Relaxed structures from a DFT study of As on Ru's site at the intrinsic stacking fault on (111) in Ru (Fm-3m)

They can include metastable forms, forms that only their symmetry keeps from distorting, and reference structures, such as a clean host or a free molecule. Many lattices were held, and may come from another functional. Learned potentials proposed many of the starting structures, and made any amorphous part.

A periodic cell with the fault and a point defect at one site (1 As and 131 Ru atoms), relaxed in r2SCAN:
132
Lattice="8.0307 -4.6366 0 0 9.2731 0 0 0 23.9451" pbc="T T T"
Ru 6.692 -2.318 0.046
Ru 0.001 0.001 0.047
Ru 2.676 0.001 0.047
Ru 5.355 0 0.043
Ru 8.03 0.001 0.043
Ru 1.338 2.317 0.047
Ru 4.016 2.319 0.046
Ru 6.692 2.317 0.043
Ru 2.678 4.637 0.043
Ru 5.353 4.637 0.043
Ru 1.338 6.954 0.046
Ru 4.016 6.954 0.043
Ru 5.357 -3.09 2.227
Ru 1.338 -0.773 2.223
Ru 4.014 -0.772 2.23
Ru 6.694 -0.776 2.227
Ru 0 1.546 2.223
Ru 2.677 1.546 2.223
Ru 5.35 1.546 2.227
Ru 1.338 3.862 2.23
Ru 4.014 3.86 2.227
Ru 6.694 3.865 2.23
Ru 0.002 6.185 2.227
Ru 2.675 6.185 2.227
Ru 5.347 -1.541 4.408
Ru 8.028 -1.543 4.412
Ru 1.338 0.773 4.416
Ru 4.019 0.774 4.412
Ru 6.692 0.773 4.425
Ru 2.68 3.094 4.412
Ru 5.361 3.095 4.408
Ru 8.03 3.087 4.412
Ru 1.338 5.401 4.408
Ru 4.015 5.409 4.425
Ru 6.688 5.41 4.412
Ru 2.678 7.724 4.412
Ru 6.699 -2.322 6.62
Ru 0.007 0.004 6.586
Ru 2.67 0.004 6.586
Ru 5.361 0 6.581
Ru 8.027 0.006 6.581
Ru 1.338 2.31 6.586
Ru 4.008 2.314 6.62
Ru 6.689 2.312 6.581
Ru 2.68 4.643 6.581
Ru 5.347 4.637 6.581
Ru 4.019 6.949 6.581
Ru 1.338 6.963 6.62
Ru 7.989 -3.067 8.743
Ru 2.719 1.57 8.743
Ru 1.338 8.452 8.743
Ru 5.359 -3.081 8.797
Ru 4.016 -0.773 8.799
Ru 6.686 -0.783 8.797
Ru 5.348 1.556 8.797
Ru 1.338 3.864 8.799
Ru 4.021 3.854 8.797
Ru 6.692 3.864 8.799
Ru 0.012 6.182 8.797
Ru 2.665 6.182 8.797
As 1.338 0.773 10.904
Ru 2.697 -1.553 10.959
Ru 5.357 -1.547 10.968
Ru 4.032 0.76 10.959
Ru 6.692 0.773 10.966
Ru 0.003 3.112 10.959
Ru 2.674 3.112 10.959
Ru 5.351 3.089 10.968
Ru 8.011 3.083 10.959
Ru 1.338 5.413 10.968
Ru 4.015 5.409 10.966
Ru 6.676 5.396 10.959
Ru 5.353 -3.09 13.077
Ru 1.338 -0.773 13.105
Ru 4.017 -0.774 13.08
Ru 6.691 -0.773 13.077
Ru 0 1.545 13.105
Ru 2.677 1.545 13.105
Ru 5.355 1.546 13.077
Ru 1.338 3.866 13.08
Ru 4.017 3.864 13.077
Ru 6.691 3.863 13.08
Ru 0 6.181 13.077
Ru 2.676 6.181 13.077
Ru 6.685 -3.845 15.246
Ru 5.359 -1.549 15.232
Ru 8.011 -1.549 15.246
Ru 1.338 0.773 15.205
Ru 4.022 0.792 15.246
Ru 6.692 0.773 15.241
Ru 2.697 3.088 15.246
Ru 5.348 3.088 15.232
Ru 1.338 5.416 15.232
Ru 4.015 5.409 15.241
Ru 0.013 7.712 15.246
Ru 2.664 7.712 15.246
Ru 4.015 -2.314 17.445
Ru 6.697 -2.321 17.441
Ru 5.35 -0.002 17.445
Ru 4.011 2.315 17.441
Ru 6.693 2.322 17.445
Ru 0.003 4.634 17.445
Ru 2.674 4.634 17.445
Ru 5.357 4.635 17.445
Ru 1.338 6.96 17.441
Ru 2.684 -0.004 17.453
Ru 1.338 2.326 17.453
Ru 8.024 4.633 17.453
Ru 1.338 -0.769 19.618
Ru 4.015 -0.773 19.615
Ru 6.692 -0.771 19.621
Ru 0.003 1.544 19.618
Ru 2.674 1.544 19.618
Ru 5.355 1.545 19.621
Ru 8.03 1.544 19.621
Ru 1.338 3.863 19.615
Ru 4.016 3.865 19.621
Ru 6.693 3.864 19.615
Ru 2.678 6.181 19.621
Ru 5.352 6.182 19.621
Ru 6.693 -3.863 21.805
Ru 2.676 -1.546 21.805
Ru 5.355 -1.546 21.808
Ru 1.338 0.773 21.804
Ru 4.015 0.774 21.805
Ru 6.692 0.773 21.804
Ru -0.001 3.09 21.805
Ru 2.677 3.09 21.805
Ru 5.353 3.091 21.808
Ru 1.338 5.41 21.808
Ru 4.015 5.409 21.804
Ru 0.001 7.727 21.805

A periodic cell with the fault and a point defect at one site (1 As and 131 Ru atoms), relaxed in r2SCAN:
132
Lattice="8.0307 -4.6366 0 0 9.2731 0 0 0 23.9451" pbc="T T T"
Ru 4.015 -2.318 0.042
Ru 6.693 -2.318 0.042
Ru 0.002 0.001 0.044
Ru 2.677 0 0.042
Ru 5.352 0.001 0.044
Ru 1.338 2.318 0.042
Ru 4.015 2.318 0.042
Ru 6.691 2.319 0.042
Ru 0 4.636 0.042
Ru 2.677 4.634 0.044
Ru 5.354 4.636 0.042
Ru 1.339 6.955 0.042
Ru 5.354 -3.091 2.238
Ru 8.029 -3.091 2.224
Ru 4.017 -0.774 2.224
Ru 6.688 -0.77 2.221
Ru 2.677 1.546 2.224
Ru 5.356 1.545 2.224
Ru 1.338 3.866 2.224
Ru 4.016 3.866 2.224
Ru 6.697 3.866 2.221
Ru 0 6.182 2.238
Ru 2.677 6.177 2.221
Ru 1.337 8.499 2.224
Ru 6.686 -3.861 4.408
Ru 5.354 -1.553 4.408
Ru 2.677 -1.541 4.442
Ru 1.342 0.775 4.413
Ru 4.011 0.775 4.413
Ru 6.699 0.776 4.408
Ru 0.004 3.089 4.442
Ru 2.677 3.087 4.413
Ru 5.35 3.089 4.442
Ru 1.333 5.413 4.408
Ru 4.021 5.413 4.408
Ru 0 7.721 4.408
Ru 6.699 -2.311 6.591
Ru 0.008 0.005 6.605
Ru 2.677 -0.032 6.552
Ru 5.346 0.005 6.605
Ru 8.028 -0.01 6.591
Ru 1.311 2.334 6.552
Ru 4.043 2.334 6.552
Ru 6.685 2.326 6.591
Ru 2.677 4.627 6.605
Ru 5.357 4.627 6.591
Ru 1.349 6.957 6.591
Ru 4.005 6.957 6.591
As 2.677 1.546 8.727
Ru 5.354 -3.091 8.809
Ru 7.975 -3.099 8.795
Ru 4.05 -0.817 8.795
Ru 6.69 -0.771 8.805
Ru 5.409 1.537 8.795
Ru 1.318 3.916 8.795
Ru 4.036 3.916 8.795
Ru 6.695 3.865 8.805
Ru 0 6.182 8.809
Ru 2.677 6.179 8.805
Ru 1.303 8.456 8.795
Ru 2.677 -1.541 10.964
Ru 5.355 -1.547 10.972
Ru 1.342 0.775 10.984
Ru 4.012 0.775 10.984
Ru 6.694 0.772 10.972
Ru 0.004 3.089 10.964
Ru 2.677 3.087 10.984
Ru 5.35 3.089 10.964
Ru 8.029 3.09 10.972
Ru 1.338 5.411 10.972
Ru 4.016 5.411 10.972
Ru 6.691 5.409 10.972
Ru 5.354 -3.091 13.082
Ru 8.029 -3.094 13.077
Ru 4.018 -0.773 13.077
Ru 6.695 -0.775 13.069
Ru 2.677 1.546 13.083
Ru 5.356 1.543 13.077
Ru 1.34 3.867 13.077
Ru 4.014 3.867 13.077
Ru 6.689 3.862 13.069
Ru 0 6.182 13.082
Ru 2.677 6.186 13.069
Ru 1.335 8.5 13.077
Ru 2.677 -1.538 15.222
Ru 5.355 -1.544 15.241
Ru 1.334 0.77 15.238
Ru 4.02 0.77 15.238
Ru 6.692 0.771 15.241
Ru 0.006 3.087 15.222
Ru 2.677 3.096 15.238
Ru 5.348 3.087 15.222
Ru 8.029 3.092 15.241
Ru 1.34 5.41 15.241
Ru 4.013 5.41 15.241
Ru 6.693 5.407 15.241
Ru 4.016 -2.319 17.445
Ru 6.691 -2.319 17.445
Ru 2.677 0.002 17.443
Ru 5.356 -0.001 17.444
Ru 1.34 2.317 17.443
Ru 4.013 2.317 17.443
Ru 6.693 2.318 17.445
Ru 0 4.638 17.445
Ru 2.677 4.64 17.444
Ru 5.354 4.638 17.445
Ru 8.028 4.635 17.444
Ru 1.338 6.954 17.445
Ru 5.354 -3.091 19.609
Ru 1.34 -0.773 19.615
Ru 4.013 -0.773 19.615
Ru 6.694 -0.774 19.617
Ru 0.001 1.547 19.615
Ru 2.677 1.546 19.611
Ru 5.353 1.547 19.615
Ru 1.338 3.862 19.615
Ru 4.016 3.862 19.615
Ru 6.691 3.863 19.617
Ru 0 6.182 19.609
Ru 2.677 6.184 19.617
Ru 6.692 -3.864 21.805
Ru 2.677 -1.546 21.805
Ru 5.354 -1.546 21.805
Ru 1.337 0.772 21.806
Ru 4.016 0.772 21.806
Ru 6.693 0.772 21.805
Ru 0 3.091 21.805
Ru 2.677 3.092 21.806
Ru 5.354 3.091 21.805
Ru 1.339 5.41 21.805
Ru 4.015 5.41 21.805
Ru 0 7.727 21.805

A periodic cell with the fault and a point defect at one site (1 As and 131 Ru atoms), relaxed in r2SCAN:
132
Lattice="8.0307 -4.6366 0 0 9.2731 0 0 0 23.9451" pbc="T T T"
Ru 4.009 -2.315 0.037
Ru 6.692 -2.316 0.038
Ru 0 0 0.038
Ru 2.679 -0.001 0.038
Ru 1.338 2.321 0.038
Ru 4.022 2.322 0.037
Ru 6.69 2.317 0.038
Ru 0 4.629 0.037
Ru 5.352 4.635 0.038
Ru 1.341 6.954 0.038
Ru 5.354 0 0.051
Ru 2.677 4.637 0.051
Ru 1.334 -0.77 2.224
Ru 4.024 -0.771 2.218
Ru 6.686 -0.767 2.218
Ru 0 1.54 2.224
Ru 5.352 1.537 2.218
Ru 1.344 3.87 2.218
Ru 4.007 3.866 2.218
Ru 6.697 3.867 2.224
Ru 2.679 6.174 2.218
Ru 5.36 -3.095 2.253
Ru 2.671 1.542 2.253
Ru 0 6.189 2.253
Ru 6.664 -3.848 4.372
Ru 5.35 -1.554 4.416
Ru 2.667 -1.54 4.43
Ru 1.366 0.789 4.372
Ru 4.01 0.781 4.416
Ru 6.702 0.773 4.416
Ru 0 3.08 4.43
Ru 2.681 3.083 4.416
Ru 5.363 3.097 4.43
Ru 1.329 5.41 4.416
Ru 4.02 5.417 4.416
Ru 0 7.695 4.372
Ru 4.015 -2.318 6.593
Ru 6.667 -2.275 6.596
As 0 0 6.582
Ru 2.727 0 6.596
Ru 5.354 0 6.59
Ru 4.016 2.318 6.593
Ru 6.667 2.275 6.596
Ru 1.364 2.362 6.596
Ru 0 4.636 6.593
Ru 2.677 4.637 6.59
Ru 5.303 4.636 6.596
Ru 1.364 6.911 6.596
Ru 5.361 -3.095 8.796
Ru 1.369 -0.79 8.84
Ru 4.003 -0.78 8.806
Ru 6.704 -0.78 8.806
Ru 2.67 1.541 8.796
Ru 0 1.58 8.84
Ru 5.354 1.559 8.806
Ru 6.662 3.846 8.84
Ru 1.327 3.857 8.806
Ru 4.027 3.857 8.806
Ru 0 6.19 8.796
Ru 2.677 6.196 8.806
Ru 6.69 -3.862 10.97
Ru 2.674 -1.544 10.95
Ru 5.353 -1.546 10.969
Ru 1.341 0.774 10.97
Ru 4.015 0.774 10.969
Ru 6.693 0.772 10.969
Ru 0 3.088 10.95
Ru 2.678 3.09 10.969
Ru 5.356 3.092 10.95
Ru 1.337 5.409 10.969
Ru 4.015 5.411 10.969
Ru 0 7.725 10.97
Ru 5.355 -3.092 13.071
Ru 1.338 -0.772 13.078
Ru 4.015 -0.773 13.073
Ru 6.693 -0.773 13.073
Ru 0 1.545 13.078
Ru 2.676 1.545 13.071
Ru 5.354 1.546 13.073
Ru 1.338 3.863 13.073
Ru 4.016 3.864 13.073
Ru 6.693 3.864 13.078
Ru 0 6.184 13.071
Ru 2.677 6.183 13.073
Ru 6.697 -3.867 15.24
Ru 2.677 -1.546 15.23
Ru 5.35 -1.541 15.237
Ru 1.334 0.77 15.24
Ru 4.021 0.774 15.237
Ru 6.69 0.767 15.237
Ru 0 3.092 15.23
Ru 2.681 3.095 15.237
Ru 5.353 3.091 15.23
Ru 1.34 5.404 15.237
Ru 4.01 5.41 15.237
Ru 0 7.733 15.24
Ru 4.017 -2.319 17.441
Ru 6.691 -2.319 17.441
Ru 0 0 17.439
Ru 2.677 0.002 17.441
Ru 5.354 0 17.439
Ru 1.34 2.317 17.441
Ru 4.014 2.317 17.441
Ru 6.694 2.318 17.441
Ru 0 4.639 17.441
Ru 2.677 4.637 17.439
Ru 5.354 4.638 17.441
Ru 1.337 6.954 17.441
Ru 5.353 -3.09 19.612
Ru 1.339 -0.773 19.616
Ru 4.016 -0.773 19.613
Ru 6.692 -0.772 19.613
Ru 0 1.546 19.616
Ru 2.678 1.546 19.612
Ru 5.354 1.545 19.613
Ru 1.339 3.864 19.613
Ru 4.015 3.864 19.613
Ru 6.691 3.863 19.616
Ru 0 6.181 19.612
Ru 2.677 6.182 19.613
Ru 6.693 -3.864 21.801
Ru 2.677 -1.546 21.805
Ru 5.354 -1.547 21.802
Ru 1.338 0.773 21.801
Ru 4.014 0.773 21.802
Ru 6.694 0.774 21.802
Ru 0 3.091 21.805
Ru 2.676 3.089 21.802
Ru 5.354 3.091 21.805
Ru 1.337 5.411 21.802
Ru 4.017 5.41 21.802
Ru 0 7.728 21.801

A periodic cell with the fault and a point defect at one site (1 As and 131 Ru atoms), relaxed in r2SCAN:
132
Lattice="8.0307 -4.6366 0 0 9.2731 0 0 0 23.9451" pbc="T T T"
Ru 6.698 -2.312 0.039
Ru 2.677 -0.033 -0.001
Ru 8.028 -0.009 0.039
Ru 1.31 2.335 -0.001
Ru 4.044 2.335 -0.001
Ru 6.686 2.325 0.039
Ru 5.356 4.628 0.039
Ru 1.347 6.957 0.039
Ru 4.007 6.957 0.039
Ru 0.009 0.005 0.051
Ru 5.345 0.005 0.051
Ru 2.677 4.626 0.051
Ru 5.354 -3.091 2.23
Ru 7.979 -3.091 2.229
Ru 4.041 -0.817 2.229
Ru 6.693 -0.773 2.229
As 2.677 1.546 2.231
Ru 5.405 1.545 2.229
Ru 1.313 3.908 2.229
Ru 4.041 3.908 2.229
Ru 6.692 3.864 2.229
Ru 0 6.182 2.23
Ru 2.677 6.183 2.229
Ru 1.312 8.456 2.229
Ru 2.677 -1.536 4.415
Ru 5.356 -1.536 4.427
Ru 6.685 0.766 4.427
Ru 0.008 3.086 4.415
Ru 5.345 3.086 4.415
Ru 8.029 3.101 4.427
Ru 1.348 5.406 4.427
Ru 4.006 5.406 4.427
Ru 6.699 5.403 4.427
Ru 1.31 0.757 4.463
Ru 4.044 0.757 4.463
Ru 2.677 3.124 4.463
Ru 6.684 -2.318 6.605
Ru 0.006 0.004 6.571
Ru 2.677 0.006 6.601
Ru 5.347 0.004 6.571
Ru 8.027 0.007 6.605
Ru 1.344 2.315 6.601
Ru 4.01 2.315 6.601
Ru 6.7 2.318 6.605
Ru 2.677 4.629 6.571
Ru 5.358 4.644 6.605
Ru 1.334 6.948 6.605
Ru 4.019 6.948 6.605
Ru 5.354 -3.091 8.794
Ru 8.029 -3.087 8.809
Ru 4.013 -0.776 8.809
Ru 6.699 -0.777 8.811
Ru 2.677 1.546 8.808
Ru 5.356 1.549 8.809
Ru 1.334 3.864 8.809
Ru 4.02 3.864 8.809
Ru 6.686 3.86 8.811
Ru 0 6.182 8.794
Ru 2.677 6.19 8.811
Ru 1.341 8.497 8.809
Ru 2.677 -1.546 10.965
Ru 5.355 -1.546 10.967
Ru 1.338 0.773 10.967
Ru 4.015 0.773 10.967
Ru 6.693 0.772 10.967
Ru 0 3.091 10.965
Ru 2.677 3.091 10.967
Ru 5.354 3.091 10.965
Ru 8.03 3.091 10.967
Ru 1.339 5.41 10.967
Ru 4.015 5.41 10.967
Ru 6.691 5.409 10.967
Ru 5.354 -3.091 13.069
Ru 1.339 -0.772 13.07
Ru 4.015 -0.772 13.07
Ru 6.692 -0.772 13.072
Ru 0 1.545 13.07
Ru 2.677 1.546 13.071
Ru 5.353 1.545 13.07
Ru 1.339 3.864 13.07
Ru 4.015 3.864 13.07
Ru 6.693 3.864 13.072
Ru 0 6.182 13.069
Ru 2.677 6.181 13.072
Ru 6.692 -3.863 15.232
Ru 5.353 -1.546 15.232
Ru 8.029 -1.544 15.233
Ru 1.338 0.772 15.234
Ru 4.016 0.772 15.234
Ru 6.692 0.773 15.232
Ru 2.677 3.092 15.234
Ru 5.356 3.092 15.233
Ru 1.338 5.409 15.232
Ru 4.016 5.409 15.232
Ru 0.001 7.727 15.232
Ru 2.677 7.725 15.233
Ru 4.014 -2.318 17.435
Ru 6.693 -2.317 17.435
Ru 0 0 17.44
Ru 2.677 0 17.436
Ru 5.354 0 17.44
Ru 1.339 2.318 17.436
Ru 4.015 2.318 17.436
Ru 6.691 2.32 17.435
Ru -0.001 4.635 17.435
Ru 2.677 4.637 17.44
Ru 5.354 4.635 17.435
Ru 1.34 6.955 17.435
Ru 5.354 -3.091 19.62
Ru 8.028 -3.093 19.605
Ru 4.018 -0.774 19.605
Ru 6.686 -0.769 19.603
Ru 2.677 1.546 19.607
Ru 5.356 1.544 19.605
Ru 1.339 3.867 19.605
Ru 4.015 3.867 19.605
Ru 6.699 3.867 19.603
Ru 0 6.182 19.62
Ru 2.677 6.175 19.603
Ru 1.336 8.499 19.605
Ru 5.358 -1.555 21.792
Ru 2.677 -1.537 21.828
Ru 1.345 0.776 21.797
Ru 4.009 0.776 21.797
Ru 6.702 0.774 21.792
Ru 0.008 3.087 21.828
Ru 2.677 3.084 21.797
Ru 5.346 3.087 21.828
Ru 8.027 3.081 21.792
Ru 1.332 5.417 21.792
Ru 4.022 5.417 21.792
Ru 6.682 5.411 21.792

A periodic cell with the fault and a point defect at one site (1 As and 131 Ru atoms), relaxed in r2SCAN:
132
Lattice="8.0307 -4.6366 0 0 9.2731 0 0 0 23.9451" pbc="T T T"
Ru 4.015 -2.318 0.044
Ru 6.668 -2.276 0.044
As 0 0 0.044
Ru 2.726 0 0.044
Ru 5.354 0 0.044
Ru 4.015 2.318 0.044
Ru 6.668 2.276 0.044
Ru 1.363 2.361 0.044
Ru 0 4.637 0.044
Ru 2.677 4.637 0.044
Ru 5.305 4.637 0.044
Ru 1.363 6.912 0.044
Ru 5.363 -3.096 2.221
Ru 4.008 -0.779 2.234
Ru 6.702 -0.776 2.234
Ru 2.668 1.54 2.221
Ru 5.352 1.555 2.234
Ru 1.329 3.861 2.234
Ru 4.023 3.857 2.234
Ru 0 6.192 2.221
Ru 2.679 6.192 2.234
Ru 1.37 -0.791 2.272
Ru 0 1.582 2.272
Ru 6.661 3.846 2.272
Ru 6.699 -3.867 4.425
Ru 2.667 -1.54 4.398
Ru 5.351 -1.538 4.43
Ru 1.332 0.769 4.425
Ru 4.023 0.771 4.43
Ru 6.687 0.767 4.43
Ru 0 3.08 4.398
Ru 2.679 3.099 4.43
Ru 5.364 3.097 4.398
Ru 1.344 5.403 4.43
Ru 4.007 5.407 4.43
Ru 0 7.735 4.425
Ru 4.021 -2.321 6.602
Ru 6.69 -2.316 6.6
Ru 0 0 6.597
Ru 2.68 0 6.6
Ru 5.354 0 6.586
Ru 1.341 2.321 6.6
Ru 4.01 2.315 6.602
Ru 6.691 2.315 6.6
Ru 0 4.643 6.602
Ru 2.677 4.637 6.586
Ru 5.35 4.637 6.6
Ru 1.34 6.952 6.6
Ru 5.356 -3.092 8.8
Ru 1.339 -0.773 8.803
Ru 4.013 -0.774 8.803
Ru 6.694 -0.774 8.803
Ru 0 1.546 8.803
Ru 2.675 1.544 8.8
Ru 5.354 1.548 8.803
Ru 1.337 3.862 8.803
Ru 4.017 3.863 8.803
Ru 6.692 3.864 8.803
Ru 0 6.185 8.8
Ru 2.677 6.184 8.803
Ru 6.692 -3.863 10.963
Ru 2.677 -1.546 10.961
Ru 5.355 -1.545 10.964
Ru 1.339 0.773 10.963
Ru 4.015 0.772 10.964
Ru 6.692 0.773 10.964
Ru 0 3.091 10.961
Ru 2.676 3.091 10.964
Ru 5.354 3.091 10.961
Ru 1.339 5.41 10.964
Ru 4.016 5.409 10.964
Ru 0 7.727 10.963
Ru 5.354 -3.091 13.073
Ru 1.339 -0.773 13.07
Ru 4.015 -0.772 13.069
Ru 6.692 -0.773 13.069
Ru 0 1.546 13.07
Ru 2.677 1.546 13.073
Ru 5.355 1.545 13.069
Ru 1.339 3.863 13.069
Ru 4.016 3.865 13.069
Ru 6.692 3.863 13.07
Ru 0 6.182 13.073
Ru 2.676 6.182 13.069
Ru 6.692 -3.864 15.231
Ru 2.675 -1.544 15.234
Ru 5.354 -1.548 15.231
Ru 1.339 0.773 15.231
Ru 4.013 0.774 15.231
Ru 6.694 0.774 15.231
Ru 0 3.088 15.234
Ru 2.677 3.089 15.231
Ru 5.356 3.092 15.234
Ru 1.337 5.411 15.231
Ru 4.017 5.41 15.231
Ru 0 7.727 15.231
Ru 4.01 -2.315 17.432
Ru 6.691 -2.315 17.434
Ru 0 0 17.436
Ru 2.68 0 17.434
Ru 5.354 0 17.448
Ru 1.34 2.321 17.434
Ru 4.021 2.321 17.432
Ru 6.69 2.316 17.434
Ru 0 4.63 17.432
Ru 2.677 4.637 17.448
Ru 5.35 4.636 17.434
Ru 1.341 6.952 17.434
Ru 5.364 -3.097 19.636
Ru 1.332 -0.769 19.608
Ru 4.023 -0.771 19.604
Ru 6.687 -0.767 19.604
Ru 0 1.538 19.608
Ru 2.667 1.54 19.636
Ru 5.351 1.538 19.604
Ru 1.344 3.87 19.604
Ru 4.007 3.866 19.604
Ru 6.699 3.867 19.608
Ru 0 6.193 19.636
Ru 2.679 6.174 19.604
Ru 6.661 -3.846 21.762
Ru 5.352 -1.555 21.799
Ru 2.668 -1.54 21.812
Ru 1.37 0.791 21.762
Ru 4.008 0.779 21.799
Ru 6.702 0.776 21.799
Ru 0 3.081 21.812
Ru 2.679 3.081 21.799
Ru 5.363 3.096 21.812
Ru 1.329 5.412 21.799
Ru 4.023 5.416 21.799
Ru 0 7.691 21.762
